Relaxed structures: Pn-3m SiC2N4(110) on I-42d CuAlSe2(110)

2 cells of SiC2N4(110) on 3 of CuAlSe2(110), with [001] along [1-11]; the film is strained by +2.9% and +1.6% in the plane and −3.1% along its normal. The learned potential PET-MAD placed the film on the substrate, for up to three pairs of terminations. DFT then relaxed up to 6 Å on each side of the interface, with the rest of the substrate held and the rest of the film rigid, and the same atoms of each slab alone.

The interface (36 Al, 32 C, 36 Cu, 64 N, 72 Se and 16 Si atoms), relaxed in r2SCAN+rVV10:
256
Lattice="6.7721 0 0 0.2257 19.2328 0 0 0 53.76" pbc="T T F"
Se 3.432 2.434 6.845
Se 1.25 8.845 6.845
Se 5.84 15.256 6.845
Se 5.686 5.699 7.24
Se 3.503 12.11 7.24
Se 1.321 18.52 7.24
Al 3.074 0.429 7.885
Cu 5.287 3.404 7.851
Al 0.891 6.84 7.885
Cu 3.104 9.815 7.851
Al 5.481 13.251 7.885
Cu 0.922 16.226 7.851
Cu 2.54 2.913 8.988
Cu 0.358 9.324 8.988
Cu 4.948 15.735 8.988
Se 0.108 2.388 9.248
Se 2.338 5.476 9.177
Al 4.544 6.397 9.192
Se 4.698 8.799 9.248
Se 0.156 11.887 9.177
Al 2.362 12.807 9.192
Se 2.515 15.21 9.248
Se 4.746 18.298 9.177
Al 6.952 19.218 9.192
Cu 1.213 6.386 11.1
Cu 5.803 12.797 11.1
Cu 3.621 19.208 11.1
Se 3.455 2.397 11.182
Al 5.716 3.22 11.158
Se 5.698 5.612 11.173
Se 1.273 8.808 11.182
Al 3.533 9.631 11.158
Se 3.516 12.023 11.173
Se 5.863 15.219 11.182
Al 1.351 16.042 11.158
Se 1.334 18.434 11.173
Cu 0 0 13.136
Se 0.033 2.411 13.128
Al 2.295 3.205 13.136
Se 2.318 5.603 13.145
Cu 4.59 6.411 13.136
Se 4.623 8.822 13.128
Al 0.113 9.616 13.136
Se 6.909 12.014 13.145
Cu 2.408 12.822 13.136
Se 2.441 15.232 13.128
Al 4.703 16.027 13.136
Se 4.726 18.425 13.145
Al 3.386 0 15.108
Se 3.41 2.397 15.1
Cu 5.681 3.205 15.108
Se 5.714 5.616 15.116
Al 1.204 6.411 15.108
Se 1.227 8.809 15.1
Cu 3.499 9.616 15.108
Se 3.532 12.027 15.116
Al 5.794 12.822 15.108
Se 5.817 15.219 15.1
Cu 1.317 16.027 15.108
Se 1.35 18.438 15.116
Al 0 0 17.079
Se 6.796 2.397 17.087
Cu 2.295 3.205 17.079
Se 2.328 5.616 17.071
Al 4.59 6.411 17.079
Se 4.614 8.809 17.087
Cu 0.113 9.616 17.079
Se 0.146 12.027 17.071
Al 2.408 12.822 17.079
Se 2.431 15.219 17.087
Cu 4.703 16.027 17.079
Se 4.736 18.438 17.071
Cu 3.386 0 19.05
Al 5.681 3.205 19.05
Se 5.705 5.603 19.042
Cu 1.204 6.411 19.05
Al 3.499 9.616 19.05
Se 3.522 12.014 19.042
Cu 5.794 12.822 19.05
Al 1.317 16.027 19.05
Se 1.34 18.425 19.042
Se 3.419 2.411 19.058
Se 1.237 8.822 19.058
Se 5.827 15.232 19.058
Cu 0 0 21.021
Se 0.033 2.411 21.013
Al 2.295 3.205 21.021
Se 2.318 5.603 21.029
Cu 4.59 6.411 21.021
Se 4.623 8.822 21.013
Al 0.113 9.616 21.021
Se 6.909 12.014 21.029
Cu 2.408 12.822 21.021
Se 2.441 15.232 21.013
Al 4.703 16.027 21.021
Se 4.726 18.425 21.029
Al 3.386 0 22.992
Se 3.41 2.397 22.984
Cu 5.681 3.205 22.992
Se 5.714 5.616 23
Al 1.204 6.411 22.992
Se 1.227 8.809 22.984
Cu 3.499 9.616 22.992
Se 3.532 12.027 23
Al 5.794 12.822 22.992
Se 5.817 15.219 22.984
Cu 1.317 16.027 22.992
Se 1.35 18.438 23
Cu 6.843 9.624 24.93
Se 4.768 18.411 24.931
Se 6.765 2.391 24.969
Cu 2.259 3.206 24.984
Se 2.339 5.621 24.965
Al 4.606 6.427 24.96
Se 4.565 8.823 24.981
Se 6.896 12.035 25.013
Al 2.406 12.83 24.968
Se 2.47 15.218 24.952
Cu 4.747 16 24.991
Al 0.256 19.209 24.985
Se 3.402 2.282 26.883
Al 5.6 3.193 26.925
Se 5.753 5.598 26.901
Se 1.134 8.735 26.895
Al 3.385 9.568 26.949
Se 5.923 15.242 26.939
Se 1.453 18.412 26.898
Se 3.482 11.987 26.959
Cu 5.764 12.852 27.027
Al 1.431 16 26.978
Cu 3.824 19.064 27.022
Cu 1.4 6.212 27.146
Al 1.91 3.576 28.149
Cu 6.338 0.11 28.261
Cu 4.117 6.54 28.309
Cu 2.044 13.024 28.531
Al 6.674 9.527 28.79
Se 6.728 2.427 28.882
Se 2.596 15.28 28.928
Al 4.862 16.209 28.871
Se 4.402 8.833 28.952
Se 6.785 11.953 29.206
Se 4.612 18.522 29.161
Se 2.269 5.527 29.268
N 0.693 8.827 30.232
N 5.913 15.626 30.271
C 6.848 15.968 30.933
C 1.349 8.161 30.957
Si 5.979 12.034 31.388
N 4.603 13.015 31.475
N 0.997 16.343 31.649
N 1.985 7.427 31.704
C 4.023 13.989 31.886
N 5.516 10.508 31.962
N 3.372 17.686 32.226
N 3.402 14.921 32.331
C 3.748 18.802 32.297
N 3.874 0.746 32.399
C 4.877 9.573 32.364
N 0.421 12.626 32.431
N 3.977 3.523 32.538
Si 2.414 16.262 32.483
Si 4.716 2.084 32.678
C 3.925 4.739 32.724
N 4.3 8.618 32.835
N 3.853 5.902 32.937
Si 3.089 7.461 32.921
N 6.212 1.987 33.357
C 0.894 12.591 33.547
C 0.33 2.494 34.019
N 2 16.428 34.152
N 2.229 7.604 34.401
C 0.921 16.902 34.438
N 1.232 2.967 34.646
C 1.026 7.643 34.578
N 1.373 12.604 34.652
N 6.626 17.414 34.7
N 6.602 7.688 34.751
N 4.652 9.211 36.05
N 4.765 18.828 36.05
C 3.799 0.546 36.051
N 3.071 1.504 36.055
Si 2.207 2.969 36.053
N 3.106 4.414 36.052
C 3.862 5.353 36.051
N 4.608 6.298 36.059
Si 5.511 7.743 36.051
C 3.912 10.162 36.051
N 3.184 11.121 36.055
Si 2.32 12.586 36.053
N 3.219 14.031 36.052
C 3.975 14.97 36.051
N 4.721 15.915 36.059
Si 5.624 17.359 36.051
N 1.239 2.983 37.425
N 6.49 7.738 37.416
N 1.352 12.6 37.425
N 6.603 17.354 37.416
C 0.444 2.954 38.328
C 0.506 7.768 38.324
C 0.557 12.57 38.328
C 0.619 17.384 38.324
N 6.419 2.924 39.227
N 1.295 7.79 39.232
N 6.532 12.541 39.227
N 1.408 17.406 39.232
C 3.806 0.545 40.601
N 4.552 1.49 40.609
Si 5.455 2.934 40.602
N 4.596 4.403 40.6
C 3.856 5.354 40.602
N 3.128 6.312 40.605
Si 2.264 7.777 40.603
N 3.163 9.222 40.602
C 3.919 10.162 40.601
N 4.665 11.107 40.609
Si 5.568 12.551 40.602
N 4.709 14.019 40.6
C 3.968 14.97 40.602
N 3.24 15.929 40.605
Si 2.376 17.394 40.603
N 3.276 18.839 40.602
N 6.433 2.93 41.966
N 1.295 7.791 41.975
N 6.546 12.546 41.966
N 1.408 17.408 41.975
C 0.773 3.102 42.384
C 0.886 12.718 42.384
C 0.371 7.448 42.624
C 0.484 17.065 42.624
N 1.885 3.308 42.814
N 1.998 12.924 42.814
N 6.205 7.043 43.312
N 6.317 16.66 43.312
Si 4.968 7.898 44.004
N 5.036 9.516 43.969
Si 5.081 17.514 44.004
N 5.149 19.132 43.969
C 4.263 0.925 44.194
C 4.376 10.542 44.194
N 3.707 1.946 44.338
N 3.82 11.563 44.338
Si 2.496 3.18 44.407
Si 2.609 12.797 44.407
N 3.385 4.659 44.613
N 3.498 14.276 44.613
C 3.595 5.815 44.674
N 3.749 7.062 44.728
C 3.708 15.431 44.674
N 3.862 16.678 44.728
N 1.395 2.885 45.539
N 1.508 12.501 45.539
C 0.391 3.216 46.236
C 0.504 12.832 46.236
N 6.208 3.486 46.888
N 6.321 13.103 46.888

The strained slab of Pn-3m SiC2N4(110) alone (32 C, 64 N and 16 Si atoms), relaxed in r2SCAN+rVV10:
112
Lattice="6.7721 0 0 0.2257 19.2328 0 0 0 30.24" pbc="T T F"
N 6.466 16.566 6.914
C 0.734 17.044 7.187
N 1.856 17.622 7.465
N 6.781 11.538 7.584
C 0.655 10.526 7.749
N 4.848 13.852 7.683
N 1.298 9.482 7.83
C 4.392 14.913 8.112
N 2.73 6.952 8.31
Si 5.764 12.671 8.443
C 3.213 5.894 8.607
N 3.894 15.911 8.558
Si 2.846 17.256 8.708
Si 2.407 8.612 8.778
N 3.684 4.788 8.866
N 3.914 9.353 8.89
C 3.712 0.694 8.994
N 3.85 1.936 9.009
N 3.793 18.755 8.977
C 4.295 10.495 9.081
N 4.722 11.597 9.313
Si 4.408 3.404 9.38
N 6.757 13.482 9.558
N 5.871 3.595 10.127
N 2.032 17.061 10.237
N 1.791 8.444 10.356
C 0.703 13.023 10.411
C 0.126 3.302 10.722
C 0.732 8.07 10.8
C 0.952 17.223 10.751
N 6.465 7.652 11.248
N 1.42 12.54 11.244
N 1.166 3.064 11.27
N 6.646 17.395 11.291
C 3.809 0.572 12.634
N 3.081 1.53 12.638
Si 2.216 2.995 12.636
N 3.116 4.44 12.634
C 3.872 5.38 12.634
N 4.618 6.325 12.642
Si 5.521 7.769 12.634
N 4.662 9.238 12.632
C 3.921 10.188 12.634
N 3.193 11.147 12.638
Si 2.329 12.612 12.636
N 3.229 14.057 12.634
C 3.984 14.996 12.634
N 4.731 15.941 12.642
Si 5.633 17.385 12.634
N 4.774 18.854 12.632
N 1.248 3.009 14.007
N 6.499 7.764 13.998
N 1.361 12.626 14.007
N 6.612 17.38 13.998
C 0.454 2.98 14.91
C 0.515 7.794 14.906
C 0.566 12.597 14.91
C 0.628 17.41 14.906
N 6.428 2.95 15.81
N 1.304 7.816 15.815
N 6.541 12.567 15.81
N 1.417 17.432 15.815
C 3.815 0.572 17.184
N 4.561 1.516 17.192
Si 5.464 2.961 17.184
N 4.605 4.429 17.183
C 3.865 5.38 17.185
N 3.137 6.339 17.188
Si 2.273 7.804 17.186
N 3.172 9.249 17.185
C 3.928 10.188 17.184
N 4.674 11.133 17.192
Si 5.577 12.577 17.184
N 4.718 14.046 17.183
C 3.978 14.996 17.185
N 3.25 15.955 17.188
Si 2.386 17.42 17.186
N 3.285 18.865 17.185
N 6.443 2.956 18.549
N 6.556 12.572 18.549
N 1.305 7.818 18.558
N 1.417 17.434 18.558
C 0.783 3.128 18.967
C 0.896 12.744 18.967
C 0.381 7.475 19.207
C 0.493 17.091 19.207
N 1.895 3.334 19.397
N 2.008 12.95 19.397
N 6.214 7.069 19.895
N 6.327 16.686 19.895
Si 4.978 7.924 20.587
N 5.045 9.542 20.552
Si 5.091 17.54 20.587
N 5.158 19.158 20.552
C 4.272 0.952 20.777
C 4.385 10.568 20.777
N 3.716 1.973 20.92
N 3.829 11.589 20.92
Si 2.506 3.206 20.99
Si 2.618 12.823 20.99
N 3.395 4.685 21.195
N 3.508 14.302 21.195
C 3.604 5.841 21.257
N 3.758 7.088 21.31
C 3.717 15.457 21.257
N 3.871 16.704 21.31
N 1.404 2.911 22.122
N 1.517 12.527 22.122
C 0.4 3.242 22.819
C 0.513 12.858 22.819
N 6.218 3.513 23.471
N 6.331 13.129 23.471
